Relaxed surfaces of NaSr3CdAsS3 (R3m)

Miller indices refer to the conventional cell with roughly a = 4.4 Å, c = 42.7 Å. A slab's termination, or an adsorbate's site, needn't be the most stable one. Unless it was free, the lattice is the bulk crystal's, which may come from another functional.

A (0001) slab (1 As, 1 Cd, 1 Na, 3 S and 3 Sr atoms), relaxed in r2SCAN with the first 3 atoms held:
9
Lattice="4.3742 0 0 -2.1871 3.7882 0 0 0 27.6967" pbc="T T F"
S 0 0 12.089
Sr 0 2.525 13.801
S 2.187 1.263 15.514
Na 0 0 7.688
S 0 2.525 8.654
Sr 2.187 1.263 10.377
Sr 0 0 17.221
As 0 2.525 19.199
Cd 2.187 1.263 19.833

A (11-20) slab (5 As, 5 Cd, 5 Na, 15 S and 15 Sr atoms), relaxed in r2SCAN:
45
Lattice="7.5764 0 0 2.5255 14.3279 0 0 0 24.1485" pbc="T T F"
Na 7.627 13.453 7.292
As 7.449 10.533 7.438
S 2.706 14.165 7.745
S 5.103 3.359 7.843
Sr 4.856 8.578 7.84
Sr 2.604 1.722 7.947
S 2.466 6.783 7.854
Sr 7.554 5.13 7.967
Cd 2.164 11.595 8.113
Cd 6.436 11.296 9.73
Sr 6.373 1.615 9.83
Sr 8.802 8.587 9.787
S 6.415 14.307 9.807
S 1.277 3.38 9.907
Sr 3.796 5.119 9.873
S 6.265 6.884 9.862
As 3.805 10.497 9.882
Na 3.944 13.316 9.969
Sr 2.621 1.687 12.074
S 5.109 3.373 12.074
Sr 7.565 5.149 12.074
S 2.481 6.843 12.074
Sr 4.984 8.573 12.074
As 7.514 10.501 12.074
Cd 2.466 11.283 12.074
Na 7.612 13.338 12.074
S 2.606 14.279 12.074
S 1.277 3.38 14.241
Na 3.944 13.316 14.18
Sr 6.373 1.615 14.319
Sr 3.796 5.119 14.276
S 6.265 6.884 14.286
As 3.805 10.497 14.266
S 6.415 14.307 14.342
Sr 8.802 8.587 14.361
Cd 6.436 11.296 14.418
Cd 2.164 11.595 16.035
Sr 2.604 1.722 16.202
Sr 7.554 5.13 16.182
S 5.103 3.359 16.305
S 2.466 6.783 16.295
Sr 4.856 8.578 16.308
S 2.706 14.165 16.404
As 7.449 10.533 16.71
Na 7.627 13.453 16.857

A (10-17) slab (4 As, 4 Cd, 4 Na, 12 S and 12 Sr atoms), relaxed in r2SCAN with the first 16 atoms held:
36
Lattice="4.3742 0 0 -2.1871 16.8351 0 0 0 27.2133" pbc="T T F"
S 0 14.845 11.489
Sr 0 0.124 11.668
S 2.187 2.245 11.844
Sr 0 4.365 12.019
S 2.187 6.486 12.195
Sr 0 8.605 12.371
As 2.187 10.915 12.43
Cd 0 12.29 13.065
Na 0 15.345 14.148
S 0 -0.001 14.713
Sr 2.187 2.113 14.892
S 0 4.234 15.068
Sr 2.187 6.354 15.243
S 0 8.475 15.419
Sr 2.187 10.594 15.595
As 0 12.904 15.654
Na 0 11.409 7.624
S 2.187 12.989 8.161
Sr 0 15.033 8.499
S 0 0.342 8.698
Sr 2.187 2.428 8.894
S 0 4.517 9.048
As 0 8.87 9.098
Sr 2.187 6.63 9.176
Cd 2.187 10.164 9.809
Na 2.187 13.304 10.828
Cd 2.187 14.283 16.359
Na 0 0.55 17.305
Sr 0 4.116 18.048
S 2.187 1.957 18.055
S 2.187 6.166 18.263
Sr 0 8.295 18.344
S 2.187 10.419 18.621
Sr 0 12.494 18.725
As 2.187 14.905 19.04
Cd 0 16.309 19.072

A (1 0 -1 10) slab (4 As, 4 Cd, 4 Na, 12 S and 12 Sr atoms), relaxed in r2SCAN with the first 18 atoms held:
36
Lattice="4.3742 0 0 0 19.0981 0 0 0 25.1775" pbc="T T F"
As 2.187 10.373 10.542
Sr 0 8.086 10.875
Cd 0 11.836 10.936
S 2.187 5.968 11.058
Sr 0 3.848 11.243
S 2.187 1.729 11.428
Na 0 15.029 11.488
Sr 0 18.707 11.613
S 2.187 16.592 11.794
As 0 12.878 13.384
Sr 2.187 10.591 13.717
Cd 2.187 14.34 13.778
S 0 8.472 13.9
Sr 2.187 6.353 14.085
S 0 4.233 14.27
Na 2.187 17.534 14.33
Sr 2.187 2.113 14.455
S 0 -0.001 14.636
As 0 7.702 7.637
Sr 2.187 5.515 8.058
Cd 2.187 8.932 8.236
S 0 3.391 8.287
Sr 2.187 1.362 8.495
Na 2.187 12.492 8.486
S 0 18.305 8.666
Sr 2.187 16.216 8.85
S 0 14.076 8.978
Cd 0 16.736 16.126
As 2.187 15.398 16.373
Sr 0 12.942 16.483
S 2.187 10.956 16.721
Sr 0 8.76 16.819
S 2.187 6.741 17.074
Sr 0 4.601 17.195
Na 0 1.024 17.364
S 2.187 2.59 17.386
